Relaxed point defects in AgZn6AlTe2S6 (Pmn21)

Each is one defect in a periodic cell, named by the atoms that it adds and removes. Nearby atoms may have rearranged, and its site needn't be the most stable one. Unless it was free, the lattice is the bulk crystal's, which may come from another functional.

S in place of one Zn atom (Ag4Al4S25Te8Zn23, charge +2), loosely relaxed in r2SCAN:
64
Lattice="-7.9781 0 6.4513 -7.9781 0 -6.4513 0 -13.7703 0" pbc="T T T"
Ag -7.977 -12.693 -6.43
S -7.976 -1.407 -5.777
Te -7.98 -7.986 -5.712
Zn -9.98 -4.476 -3.665
Zn -5.985 -4.48 -3.651
Zn -10.149 -11.419 -3.532
Zn -5.808 -11.416 -3.534
Al -7.977 -1.38 -3.509
S -7.94 -7.535 -3.267
Ag -11.961 -1.137 -3.07
Ag -3.986 -1.128 -3.084
S -7.987 -5.526 -2.772
Te -7.98 -12.662 -2.733
S -5.703 -9.307 -2.652
Te -3.999 -5.75 -2.657
Te -11.964 -5.749 -2.664
S -10.259 -9.317 -2.645
S -9.786 -2.421 -2.633
S -6.157 -2.412 -2.641
S -12.001 -12.431 -2.527
S -3.961 -12.424 -2.524
Zn -10.19 -9.231 -0.358
Zn -5.77 -9.249 -0.353
Al -11.951 -12.366 -0.253
Zn -14.113 -2.423 -0.319
Zn -9.814 -2.442 -0.258
Zn -6.12 -2.437 -0.266
Zn -1.837 -2.425 -0.323
Al -4 -12.373 -0.248
Zn -13.701 -9.211 -0.228
Zn -2.274 -9.217 -0.223
Zn -7.977 -5.652 -0.204
Zn -11.92 -5.743 -0.061
Zn -4.038 -5.749 -0.06
Ag -7.98 -12.645 0.043
Te -7.975 -8.122 0.486
S -13.951 -4.609 0.504
S -2.003 -4.611 0.494
Te -11.968 -1.122 0.511
Te -3.972 -1.125 0.523
S -13.804 -11.389 0.576
S -10.142 -11.358 0.626
S -5.813 -11.373 0.626
S -2.149 -11.39 0.577
S -11.928 -7.999 0.613
S -4.04 -8.002 0.615
S -9.928 -4.624 0.564
S -6.026 -4.621 0.561
S -7.969 -1.384 0.662
Zn -9.808 -4.618 2.92
Zn -6.153 -4.61 2.916
Al -7.977 -1.401 2.934
Zn -10.099 -11.326 2.99
Zn -5.866 -11.331 2.992
Zn -11.846 -8.212 2.953
Zn -4.108 -8.225 2.958
Zn -7.98 -8.034 3.124
Te -7.984 -12.683 3.713
S -7.978 -5.785 3.812
S -9.794 -2.437 3.779
S -6.161 -2.435 3.784
S -9.902 -9.152 3.897
S -6.062 -9.156 3.892
Zn -7.974 -5.521 6.134

S in place of one Zn atom (Ag4Al4S25Te8Zn23, charge +1, atomic moments summing to 0.7 μB), loosely relaxed in r2SCAN:
64
Lattice="-7.9781 0 6.4513 -7.9781 0 -6.4513 0 -13.7703 0" pbc="T T T"
Ag -7.982 -12.69 -6.445
S -7.978 -1.413 -5.768
Te -7.975 -7.974 -5.722
Zn -9.983 -4.47 -3.646
Zn -5.994 -4.448 -3.63
Zn -10.187 -11.413 -3.501
Zn -5.783 -11.441 -3.511
Al -7.98 -1.371 -3.498
S -7.884 -7.489 -3.283
Ag -11.982 -1.135 -3.17
Ag -3.964 -1.134 -3.175
S -7.985 -5.479 -2.784
Te -7.987 -12.643 -2.745
Te -11.973 -5.754 -2.66
Te -4 -5.751 -2.661
S -10.244 -9.305 -2.641
S -5.697 -9.334 -2.641
S -9.801 -2.401 -2.635
S -6.148 -2.377 -2.63
S -3.939 -12.45 -2.508
S -12.02 -12.449 -2.507
Zn -10.191 -9.261 -0.356
Zn -5.768 -9.272 -0.353
Zn -14.107 -2.416 -0.314
Zn -9.829 -2.43 -0.268
Zn -6.117 -2.426 -0.265
Zn -1.847 -2.417 -0.319
Al -11.958 -12.381 -0.241
Al -3.997 -12.386 -0.24
Zn -13.699 -9.215 -0.216
Zn -2.268 -9.216 -0.215
Zn -7.98 -5.648 -0.225
Zn -4.036 -5.751 -0.059
Zn -11.928 -5.749 -0.058
Ag -7.983 -12.653 0.008
Te -7.976 -8.123 0.479
S -13.955 -4.609 0.516
S -2.004 -4.612 0.503
Te -11.972 -1.128 0.498
Te -3.975 -1.129 0.501
S -13.802 -11.388 0.593
S -10.144 -11.376 0.641
S -5.813 -11.384 0.639
S -2.157 -11.386 0.597
S -11.919 -8.005 0.621
S -4.045 -8.007 0.618
S -9.932 -4.624 0.554
S -6.029 -4.622 0.555
S -7.976 -1.391 0.671
Zn -9.808 -4.61 2.911
Zn -6.154 -4.6 2.913
Al -7.978 -1.402 2.941
Zn -10.099 -11.334 3.004
Zn -5.859 -11.333 3.003
Zn -11.854 -8.239 2.965
Zn -4.098 -8.241 2.965
Zn -7.977 -8.032 3.12
Te -7.978 -12.677 3.715
S -7.978 -5.779 3.805
S -9.792 -2.443 3.785
S -6.163 -2.435 3.79
S -9.892 -9.154 3.902
S -6.062 -9.154 3.899
Zn -7.975 -5.517 6.125

S in place of one Al atom (Ag4Al3S25Te8Zn24, charge +1, atomic moments summing to 1.4 μB), relaxed in r2SCAN:
64
Lattice="-7.9781 0 6.4513 -7.9781 0 -6.4513 0 -13.7703 0" pbc="T T T"
S -7.985 -1.257 -6.146
Te -7.979 -8.06 -5.865
Zn -9.792 -4.69 -3.588
Zn -6.159 -4.693 -3.584
Zn -10.136 -11.272 -3.522
Zn -5.824 -11.272 -3.521
Zn -7.979 -8.054 -3.259
S -7.97 -1.676 -3.215
Ag -11.878 -1.11 -3.215
Ag -4.091 -1.114 -3.218
Te -7.98 -12.454 -2.641
S -10.012 -9.115 -2.643
S -5.945 -9.114 -2.644
S -7.976 -5.783 -2.64
Te -11.969 -5.693 -2.627
Te -3.98 -5.696 -2.627
S -11.951 -12.386 -2.543
S -4.01 -12.391 -2.543
S -6.225 -2.554 -2.5
S -9.722 -2.546 -2.512
Zn -14.15 -2.43 -0.4
Zn -1.818 -2.429 -0.407
Al -11.977 -12.372 -0.269
Al -3.982 -12.373 -0.268
Zn -13.791 -9.16 -0.316
Zn -10.151 -9.158 -0.306
Zn -5.808 -9.158 -0.307
Zn -2.167 -9.161 -0.315
Zn -7.977 -5.636 -0.292
Zn -9.854 -2.438 -0.101
Zn -6.101 -2.436 -0.094
Ag 0.001 -12.605 0
Zn -11.975 -5.732 -0.017
Zn -3.983 -5.733 -0.017
Ag -7.982 -12.556 0.14
S -1.965 -4.584 0.548
Te -12.022 -1.124 0.464
Te -3.936 -1.122 0.469
S -13.793 -11.333 0.571
S -10.172 -11.336 0.599
S -5.788 -11.336 0.596
S -2.165 -11.334 0.572
Te -7.98 -8.077 0.598
S -11.974 -8.003 0.592
S -3.984 -8.004 0.592
S -13.992 -4.585 0.552
S -9.937 -4.649 0.577
S -6.018 -4.648 0.581
S -7.979 -1.338 0.69
Zn -11.961 -8.153 2.931
Zn -3.995 -8.15 2.932
Zn -9.788 -4.62 2.907
Zn -6.164 -4.621 2.912
Zn -10.158 -11.319 2.955
Zn -5.804 -11.318 2.953
Al -7.98 -1.415 2.966
Zn -7.978 -8.036 3.208
Te -7.979 -12.645 3.678
S -9.855 -2.424 3.7
S -6.106 -2.425 3.707
S -10.004 -9.149 3.798
S -5.952 -9.147 3.797
S -7.977 -5.761 3.828
Zn -7.978 -5.605 6.174

S in place of one Al atom (Ag4Al3S25Te8Zn24, charge +2, atomic moments summing to 0.7 μB), loosely relaxed in r2SCAN:
64
Lattice="-7.9781 0 6.4513 -7.9781 0 -6.4513 0 -13.7703 0" pbc="T T T"
S -7.982 -1.244 -6.207
Te -7.979 -8.053 -5.867
Zn -9.766 -4.64 -3.595
Zn -6.19 -4.64 -3.594
Zn -10.158 -11.345 -3.542
Zn -5.798 -11.344 -3.542
Zn -7.98 -8.038 -3.272
S -7.971 -1.497 -3.276
Ag -11.918 -1.105 -3.225
Ag -4.048 -1.106 -3.229
Te -7.977 -12.687 -2.563
S -9.964 -9.194 -2.647
S -5.994 -9.193 -2.648
S -7.977 -5.752 -2.637
Te -11.932 -5.686 -2.639
Te -4.024 -5.687 -2.64
S -11.963 -12.402 -2.533
S -3.996 -12.406 -2.532
S -9.694 -2.398 -2.528
S -6.253 -2.403 -2.514
Zn -14.135 -2.436 -0.408
Zn -1.823 -2.442 -0.412
Al -11.98 -12.38 -0.257
Al -3.98 -12.382 -0.256
Zn -13.792 -9.156 -0.31
Zn -10.149 -9.156 -0.303
Zn -5.81 -9.155 -0.305
Zn -2.165 -9.156 -0.309
Zn -7.978 -5.634 -0.285
Zn -9.851 -2.439 -0.076
Zn -6.108 -2.44 -0.067
Zn -11.976 -5.734 -0.02
Zn -3.982 -5.735 -0.019
Ag -7.981 -12.564 0.253
S -13.995 -4.579 0.548
S -1.961 -4.583 0.547
Te -12.019 -1.127 0.454
Te -3.935 -1.128 0.459
S -13.811 -11.349 0.571
S -10.176 -11.335 0.604
S -5.784 -11.335 0.602
S -2.15 -11.35 0.573
Te -7.979 -8.076 0.599
S -11.974 -8.007 0.591
S -3.984 -8.008 0.591
S -9.938 -4.649 0.573
S -6.018 -4.65 0.578
S -7.98 -1.347 0.712
Zn -12.01 -8.178 2.928
Zn -3.948 -8.177 2.928
Zn -9.794 -4.635 2.908
Zn -6.16 -4.633 2.914
Zn -10.175 -11.283 2.962
Zn -5.785 -11.282 2.96
Al -7.98 -1.438 2.988
Zn -7.979 -8.038 3.208
Te -7.979 -12.644 3.655
S -9.859 -2.437 3.706
S -6.101 -2.436 3.711
S -10.024 -9.127 3.805
S -5.934 -9.126 3.803
S -7.977 -5.765 3.82
Zn -7.977 -5.606 6.163
Ag -7.981 -12.603 6.414

Te in place of one Ag atom (Ag3Al4S24Te9Zn24, charge +3), loosely relaxed in r2SCAN:
64
Lattice="-7.9781 0 6.4513 -7.9781 0 -6.4513 0 -13.7703 0" pbc="T T T"
Te -7.976 -12.673 -6.084
Te -7.977 -8.068 -5.839
S -7.975 -1.506 -5.779
Zn -9.798 -4.605 -3.523
Zn -6.156 -4.605 -3.522
Zn -10.195 -11.253 -3.439
Zn -5.76 -11.25 -3.438
Al -7.977 -1.496 -3.426
Zn -7.978 -8.014 -3.229
Ag -11.939 -1.14 -3.234
Ag -4.023 -1.137 -3.234
Te -7.976 -12.647 -2.953
S -11.97 -12.42 -2.564
S -3.984 -12.416 -2.565
S -10.006 -9.128 -2.639
S -5.948 -9.126 -2.64
S -7.977 -5.752 -2.639
Te -11.968 -5.688 -2.626
Te -3.985 -5.687 -2.624
S -9.814 -2.42 -2.607
S -6.14 -2.42 -2.604
Zn -13.781 -9.015 -0.385
Zn -2.174 -9.016 -0.383
Zn -1.968 -2.552 -0.374
Zn -13.98 -2.55 -0.365
Al -11.867 -12.452 -0.304
Al -4.085 -12.453 -0.305
Zn -10.139 -9.176 -0.299
Zn -5.816 -9.178 -0.3
Zn -7.977 -5.602 -0.302
Zn -9.8 -2.452 -0.236
Zn -6.154 -2.449 -0.234
Ag -7.978 -12.637 -0.149
Zn -11.946 -5.729 -0.024
Zn -4.007 -5.728 -0.022
Te -11.964 -1.14 0.481
Te -3.981 -1.141 0.48
S -10.096 -11.392 0.601
S -5.857 -11.394 0.6
S -13.678 -11.295 0.579
S -2.275 -11.294 0.578
Te -7.976 -8.063 0.561
S -11.951 -8.019 0.596
S -4.004 -8.018 0.595
S -13.994 -4.638 0.588
S -9.93 -4.619 0.581
S -6.023 -4.618 0.582
S -1.957 -4.637 0.587
S -7.977 -1.283 0.704
Zn -11.971 -8.113 2.944
Zn -3.983 -8.113 2.942
Zn -9.795 -4.615 2.91
Zn -6.158 -4.614 2.911
Zn -10.157 -11.27 2.978
Zn -5.796 -11.271 2.977
Al -7.976 -1.489 2.97
Zn -7.977 -7.981 3.142
Te -7.976 -12.665 3.824
S -9.989 -9.12 3.768
S -5.963 -9.12 3.767
S -7.976 -5.747 3.821
S -9.831 -2.415 3.773
S -6.123 -2.416 3.781
Zn -7.977 -5.61 6.154

Te in place of one Ag atom (Ag3Al4S24Te9Zn24, charge +1), loosely relaxed in r2SCAN:
64
Lattice="-7.9781 0 6.4513 -7.9781 0 -6.4513 0 -13.7703 0" pbc="T T T"
Te -7.926 -8.079 -5.857
S -7.933 -1.708 -5.745
Zn -5.785 -11.279 -3.604
Zn -9.784 -4.575 -3.524
Zn -6.151 -4.564 -3.531
Al -7.95 -1.444 -3.46
Zn -10.08 -11.271 -3.442
Zn -7.957 -8.023 -3.244
Ag -11.926 -1.094 -3.217
Ag -4.003 -1.095 -3.225
Te -7.937 -12.655 -2.902
S -5.941 -9.154 -2.643
S -9.984 -9.115 -2.621
Te -11.953 -5.675 -2.626
S -7.963 -5.743 -2.639
Te -3.987 -5.686 -2.627
S -9.786 -2.407 -2.615
S -6.127 -2.407 -2.596
S -11.9 -12.38 -2.532
S -4.008 -12.375 -2.532
Zn -2.169 -8.985 -0.354
Al -4.113 -12.392 -0.266
Zn -13.693 -9.156 -0.306
Zn -10.109 -9.185 -0.267
Zn -5.815 -9.221 -0.304
Zn -7.976 -5.602 -0.296
Zn -1.935 -2.562 -0.294
Zn -13.957 -2.516 -0.314
Zn -9.816 -2.434 -0.251
Ag -7.992 -12.71 -0.171
Al -11.885 -12.333 -0.247
Zn -6.152 -2.438 -0.235
Te -0.728 -13.024 -0.083
Zn -11.919 -5.736 -0.025
Zn -4.033 -5.73 -0.03
S -13.663 -11.291 0.547
Te -11.936 -1.086 0.479
Te -4.009 -1.132 0.49
S -10.03 -11.373 0.61
S -5.919 -11.39 0.641
S -2.4 -11.154 0.601
S -11.907 -7.988 0.611
Te -7.947 -8.049 0.586
S -4.029 -7.993 0.593
S -13.948 -4.656 0.583
S -1.99 -4.695 0.593
S -9.921 -4.606 0.585
S -6.028 -4.611 0.588
S -7.981 -1.346 0.722
Zn -10.2 -11.265 2.944
Zn -3.959 -8.112 2.94
Zn -9.796 -4.595 2.919
Zn -6.154 -4.592 2.92
Zn -5.701 -11.243 2.989
Zn -11.969 -8.13 2.951
Al -7.986 -1.481 2.98
Zn -7.941 -7.99 3.183
Te -7.952 -12.628 3.665
S -9.974 -9.11 3.789
S -5.922 -9.101 3.809
S -7.971 -5.735 3.833
S -9.828 -2.418 3.821
S -6.124 -2.405 3.806
Zn -7.964 -5.617 6.181

Te in place of one Ag atom (Ag3Al4S24Te9Zn24, charge +2, atomic moments summing to 0.6 μB), loosely relaxed in r2SCAN:
64
Lattice="-7.9781 0 6.4513 -7.9781 0 -6.4513 0 -13.7703 0" pbc="T T T"
Te -7.999 -8.071 -5.85
S -8.101 -1.664 -5.761
Zn -10.133 -11.271 -3.555
Zn -9.824 -4.588 -3.522
Zn -6.179 -4.6 -3.517
Zn -5.733 -11.224 -3.449
Al -8.022 -1.503 -3.446
Zn -7.986 -8.022 -3.237
Ag -4.058 -1.114 -3.241
Te -7.929 -12.661 -2.999
S -9.995 -9.155 -2.636
S -5.95 -9.108 -2.619
Te -11.987 -5.696 -2.625
S -8.003 -5.749 -2.642
Te -4.003 -5.682 -2.626
S -9.856 -2.413 -2.59
S -6.179 -2.421 -2.609
S -11.913 -12.378 -2.548
S -3.973 -12.399 -2.548
Zn -13.764 -8.953 -0.382
Zn -2.068 -2.558 -0.359
Al -11.809 -12.376 -0.284
Al -4.043 -12.381 -0.269
Zn -10.116 -9.211 -0.289
Zn -5.817 -9.178 -0.271
Zn -2.201 -9.149 -0.334
Zn -8.007 -5.587 -0.305
Zn -14.094 -2.56 -0.324
Ag -7.911 -12.685 -0.232
Zn -9.863 -2.428 -0.227
Zn -6.193 -2.43 -0.242
Zn -11.951 -5.723 -0.021
Zn -4.047 -5.736 -0.024
Te -15.452 -12.904 0.232
Te -12.042 -1.092 0.468
Te -4.049 -1.107 0.485
S -9.989 -11.412 0.622
S -5.872 -11.381 0.603
S -2.24 -11.323 0.555
S -13.54 -11.138 0.588
S -11.909 -7.994 0.6
Te -7.978 -8.039 0.574
S -4.002 -8.009 0.594
S -14 -4.665 0.595
S -2.013 -4.659 0.589
S -9.956 -4.598 0.587
S -6.053 -4.604 0.582
S -8.028 -1.302 0.715
Zn -3.961 -8.128 2.932
Zn -9.806 -4.6 2.916
Zn -6.175 -4.608 2.914
Zn -10.145 -11.27 2.994
Zn -5.751 -11.273 2.958
Zn -11.968 -8.115 2.95
Al -7.994 -1.482 2.981
Zn -7.986 -7.989 3.164
Ag -3.994 -1.098 3.226
Te -7.929 -12.672 3.808
S -9.994 -9.12 3.791
S -5.955 -9.113 3.767
S -7.994 -5.741 3.827
S -9.862 -2.404 3.78
S -6.149 -2.42 3.806
Zn -8.012 -5.614 6.168

Te in place of one Zn atom (Ag4Al4S24Te9Zn23, charge +2), loosely relaxed in r2SCAN:
64
Lattice="-7.9781 0 6.4513 -7.9781 0 -6.4513 0 -13.7703 0" pbc="T T T"
Te -7.978 -8.057 -5.793
S -7.976 -1.414 -5.759
Zn -10.159 -11.493 -3.565
Zn -5.799 -11.49 -3.573
Zn -9.921 -4.449 -3.618
Zn -6.034 -4.45 -3.614
Al -7.976 -1.389 -3.494
Te -7.979 -8.014 -2.919
Te -7.976 -12.648 -2.736
S -10.29 -9.295 -2.648
S -5.671 -9.292 -2.648
Te -11.969 -5.692 -2.645
Te -3.985 -5.693 -2.642
S -7.976 -5.475 -2.649
S -9.812 -2.369 -2.626
S -6.141 -2.368 -2.623
S -12.008 -12.409 -2.541
S -3.951 -12.404 -2.542
Al -11.959 -12.411 -0.272
Al -3.995 -12.411 -0.272
Zn -10.214 -9.274 -0.271
Zn -5.747 -9.271 -0.268
Zn -13.723 -9.238 -0.267
Zn -2.236 -9.241 -0.268
Zn -14.112 -2.417 -0.304
Zn -9.84 -2.422 -0.267
Zn -6.109 -2.421 -0.264
Zn -1.837 -2.418 -0.311
Zn -7.976 -5.53 -0.228
Ag -7.977 -12.693 0.018
Zn -11.926 -5.723 -0.045
Zn -4.029 -5.723 -0.042
Te -7.979 -8.08 0.454
S -13.96 -4.617 0.535
S -1.992 -4.616 0.531
Te -11.979 -1.13 0.483
Te -3.969 -1.13 0.482
S -13.802 -11.398 0.556
S -10.141 -11.4 0.609
S -5.812 -11.398 0.608
S -2.154 -11.398 0.562
S -11.955 -8.001 0.588
S -4.002 -8.003 0.587
S -9.944 -4.61 0.595
S -6.009 -4.609 0.597
S -7.975 -1.406 0.674
Zn -11.792 -8.111 2.911
Zn -4.167 -8.111 2.911
Zn -9.782 -4.558 2.936
Zn -6.173 -4.554 2.938
Al -7.977 -1.397 2.942
Zn -5.87 -11.35 2.964
Zn -10.087 -11.349 2.963
Zn -7.978 -8.024 3.139
Ag -11.947 -1.112 3.229
Ag -4.014 -1.116 3.228
Te -7.977 -12.672 3.705
S -9.909 -9.148 3.837
S -6.048 -9.148 3.838
S -7.976 -5.796 3.822
S -9.796 -2.406 3.803
S -6.16 -2.405 3.809
Zn -7.976 -5.509 6.167
Ag -7.981 -12.724 6.442

Te in place of one Zn atom (Ag4Al4S24Te9Zn23, charge +1, atomic moments summing to 0.6 μB), relaxed in r2SCAN:
64
Lattice="-7.9781 0 6.4513 -7.9781 0 -6.4513 0 -13.7703 0" pbc="T T T"
Te -7.978 -8.074 -6.021
S -7.978 -1.394 -5.764
Zn -10.155 -11.469 -3.554
Zn -5.797 -11.466 -3.561
Zn -9.876 -4.463 -3.589
Zn -6.078 -4.464 -3.587
Al -7.977 -1.38 -3.498
Te -7.978 -8.025 -2.848
Te -7.974 -12.64 -2.746
S -10.263 -9.295 -2.612
S -5.693 -9.294 -2.613
Te -11.959 -5.692 -2.641
Te -3.994 -5.693 -2.64
S -7.977 -5.479 -2.576
S -9.812 -2.355 -2.63
S -6.144 -2.356 -2.627
S -12.002 -12.422 -2.542
S -3.954 -12.419 -2.541
Al -11.962 -12.408 -0.274
Al -3.992 -12.406 -0.273
Zn -13.761 -9.233 -0.316
Zn -2.197 -9.234 -0.316
Zn -14.118 -2.422 -0.299
Zn -9.84 -2.425 -0.273
Zn -6.113 -2.424 -0.27
Zn -1.835 -2.422 -0.304
Zn -10.191 -9.245 -0.242
Zn -5.765 -9.245 -0.245
Zn -7.978 -5.574 -0.17
Ag -7.981 -12.691 0.006
Zn -11.965 -5.723 -0.026
Zn -3.991 -5.723 -0.025
S -1.966 -4.61 0.55
Te -11.978 -1.135 0.476
Te -3.972 -1.136 0.474
S -13.791 -11.393 0.562
S -10.143 -11.406 0.599
S -5.814 -11.405 0.596
S -2.164 -11.393 0.567
Te -7.977 -8.089 0.586
S -11.979 -8.006 0.575
S -3.978 -8.006 0.574
S -13.988 -4.61 0.551
S -9.964 -4.603 0.592
S -5.99 -4.603 0.593
S -7.977 -1.403 0.676
Zn -5.856 -11.353 2.948
Zn -11.843 -8.124 2.892
Zn -4.111 -8.124 2.892
Zn -9.801 -4.549 2.926
Zn -6.155 -4.549 2.927
Al -7.977 -1.394 2.944
Zn -10.098 -11.354 2.951
Zn -7.977 -8.033 3.226
Ag -11.949 -1.113 3.217
Ag -4.016 -1.117 3.214
Te -7.975 -12.664 3.699
S -9.965 -9.171 3.793
S -5.989 -9.17 3.794
S -7.977 -5.744 3.785
S -9.799 -2.394 3.806
S -6.158 -2.395 3.812
Zn -7.977 -5.583 6.133
Ag -7.98 -12.694 6.44

Te in place of one Al atom (Ag4Al3S24Te9Zn24, charge +1), loosely relaxed in r2SCAN:
64
Lattice="-7.9781 0 6.4513 -7.9781 0 -6.4513 0 -13.7703 0" pbc="T T T"
S -7.996 -1.21 -6.233
Te -7.981 -8.051 -5.85
Te -7.947 -1.496 -3.563
Zn -10.191 -11.271 -3.531
Zn -5.778 -11.274 -3.536
Zn -9.839 -4.635 -3.516
Zn -6.109 -4.637 -3.505
Zn -7.977 -8.018 -3.249
Te -7.983 -12.508 -2.667
S -9.992 -9.136 -2.638
S -5.962 -9.137 -2.641
Te -11.99 -5.735 -2.608
S -7.976 -5.731 -2.626
Te -3.965 -5.745 -2.608
S -11.983 -12.36 -2.54
S -3.986 -12.366 -2.541
S -10.022 -2.495 -2.482
S -5.894 -2.521 -2.443
Zn -1.877 -2.454 -0.379
Zn -14.107 -2.45 -0.368
Al -11.978 -12.365 -0.268
Al -3.984 -12.368 -0.267
Zn -13.789 -9.158 -0.312
Zn -10.153 -9.194 -0.299
Zn -5.806 -9.191 -0.301
Zn -2.17 -9.161 -0.311
Zn -7.979 -5.642 -0.274
Zn -9.882 -2.473 -0.122
Zn -6.067 -2.484 -0.099
Zn -11.976 -5.738 -0.003
Zn -3.98 -5.738 -0.004
Ag -7.984 -12.709 0.082
Te -12.019 -1.104 0.489
Te -3.941 -1.102 0.504
S -10.151 -11.369 0.572
S -5.812 -11.367 0.566
S -13.791 -11.334 0.584
S -2.172 -11.333 0.59
Te -7.98 -8.089 0.602
S -11.967 -8.017 0.602
S -3.99 -8.017 0.602
S -9.943 -4.668 0.601
S -6.012 -4.679 0.61
S -13.991 -4.583 0.602
S -1.964 -4.586 0.594
S -7.976 -1.423 0.686
Zn -10.122 -11.322 2.925
Zn -5.839 -11.31 2.919
Zn -11.959 -8.176 2.943
Zn -3.993 -8.171 2.944
Zn -9.794 -4.625 2.926
Zn -6.168 -4.625 2.932
Al -7.98 -1.42 2.963
Zn -7.978 -8.039 3.215
Ag -11.921 -1.05 3.227
Ag -4.043 -1.049 3.238
Te -7.976 -12.654 3.602
S -9.826 -2.439 3.739
S -6.135 -2.438 3.75
S -9.997 -9.163 3.802
S -5.957 -9.155 3.802
S -7.98 -5.767 3.842
Zn -7.975 -5.594 6.188
Ag -7.985 -12.442 6.32

Te in place of one Al atom (Ag4Al3S24Te9Zn24, charge +2, atomic moments summing to 0.7 μB), loosely relaxed in r2SCAN:
64
Lattice="-7.9781 0 6.4513 -7.9781 0 -6.4513 0 -13.7703 0" pbc="T T T"
S -7.99 -1.195 -6.285
Te -7.978 -8.055 -5.852
Zn -10.17 -11.276 -3.537
Zn -5.793 -11.276 -3.538
Zn -9.811 -4.656 -3.544
Zn -6.141 -4.671 -3.543
Te -7.952 -1.456 -3.534
Zn -7.979 -8.034 -3.256
Te -7.98 -12.541 -2.554
S -9.99 -9.148 -2.64
S -5.965 -9.147 -2.642
S -7.979 -5.753 -2.629
Te -11.967 -5.72 -2.615
Te -3.984 -5.728 -2.616
S -11.959 -12.382 -2.548
S -4.007 -12.39 -2.547
S -9.934 -2.486 -2.496
S -5.992 -2.513 -2.471
Zn -14.095 -2.459 -0.404
Zn -1.878 -2.462 -0.408
Al -11.981 -12.373 -0.273
Al -3.98 -12.376 -0.272
Zn -13.791 -9.153 -0.305
Zn -10.152 -9.15 -0.302
Zn -2.166 -9.153 -0.304
Zn -5.807 -9.149 -0.304
Zn -7.98 -5.647 -0.279
Zn -9.863 -2.468 -0.097
Zn -6.093 -2.481 -0.084
Zn -11.974 -5.74 -0.008
Zn -3.982 -5.741 -0.008
Ag -7.98 -12.591 0.284
Te -12.016 -1.116 0.472
Te -3.946 -1.116 0.482
S -13.804 -11.345 0.577
S -10.175 -11.338 0.588
S -5.786 -11.337 0.582
S -2.157 -11.346 0.579
Te -7.98 -8.084 0.608
S -11.974 -8.013 0.607
S -3.983 -8.013 0.607
S -9.94 -4.664 0.588
S -6.016 -4.675 0.596
S -13.994 -4.578 0.579
S -1.962 -4.58 0.577
S -7.977 -1.381 0.688
Zn -10.174 -11.292 2.945
Zn -5.791 -11.284 2.937
Zn -11.965 -8.173 2.945
Zn -3.991 -8.169 2.945
Zn -9.794 -4.652 2.915
Zn -6.163 -4.65 2.92
Al -7.981 -1.452 2.963
Zn -7.979 -8.038 3.214
Ag -11.963 -1.087 3.221
Ag -3.999 -1.082 3.23
Te -7.979 -12.648 3.597
S -9.843 -2.453 3.714
S -6.118 -2.45 3.72
S -10.001 -9.153 3.812
S -5.956 -9.148 3.811
S -7.978 -5.771 3.841
Zn -7.978 -5.601 6.183
Ag -7.981 -12.503 6.346

Ag in place of one S atom (Ag5Al4S23Te8Zn24, charge +1), relaxed in r2SCAN:
64
Lattice="-7.9781 0 6.4513 -7.9781 0 -6.4513 0 -13.7703 0" pbc="T T T"
Te -7.998 -8.1 -5.866
S -7.976 -1.411 -5.774
Zn -6.272 -4.606 -3.589
Zn -10.111 -11.349 -3.487
Zn -5.895 -11.304 -3.529
Zn -9.85 -4.576 -3.511
Al -7.863 -1.512 -3.483
Zn -8.017 -8.044 -3.267
Te -7.958 -12.722 -2.777
S -5.99 -9.131 -2.651
S -10.025 -9.167 -2.64
S -8.028 -5.751 -2.633
Te -12.004 -5.717 -2.636
Te -4.052 -5.615 -2.632
S -9.767 -2.411 -2.637
Ag -5.599 -2.285 -2.6
S -11.972 -12.41 -2.545
S -4.007 -12.26 -2.523
Al -11.987 -12.387 -0.267
Al -4.01 -12.331 -0.255
Zn -13.795 -9.207 -0.307
Zn -10.178 -9.21 -0.298
Zn -5.821 -9.204 -0.309
Zn -2.19 -9.21 -0.298
Zn -8.035 -5.661 -0.292
Zn -14.152 -2.475 -0.322
Zn -9.861 -2.458 -0.286
Zn -1.815 -2.5 -0.247
Ag -0.01 -12.69 0.005
Ag -7.999 -12.628 -0.036
Zn -4.004 -5.751 -0.018
Zn -11.999 -5.749 -0.036
Zn -6.193 -2.483 0.002
Te -4.01 -1.146 0.339
Te -12.015 -1.153 0.484
S -13.81 -11.377 0.573
S -10.162 -11.379 0.593
S -5.84 -11.369 0.604
S -2.169 -11.382 0.604
Te -8.001 -8.101 0.591
S -11.99 -8.013 0.592
S -4.007 -8.023 0.586
S -6.061 -4.68 0.595
S -1.991 -4.65 0.596
S -14.036 -4.639 0.55
S -9.976 -4.629 0.568
S -8.037 -1.361 0.708
Zn -10.11 -11.251 2.942
Zn -4.01 -8.175 2.934
Zn -12.018 -8.118 2.931
Zn -9.812 -4.608 2.895
Zn -5.845 -11.332 2.962
Zn -6.2 -4.605 2.953
Al -7.938 -1.38 2.987
Ag -11.352 -0.726 3.083
Zn -7.984 -8.038 3.203
Ag -3.934 -1.103 3.152
Te -7.997 -12.639 3.702
S -5.972 -9.155 3.806
S -10.034 -9.088 3.809
S -8.017 -5.764 3.821
S -9.728 -2.453 3.842
S -6.096 -2.403 3.779
Zn -8.025 -5.661 6.16
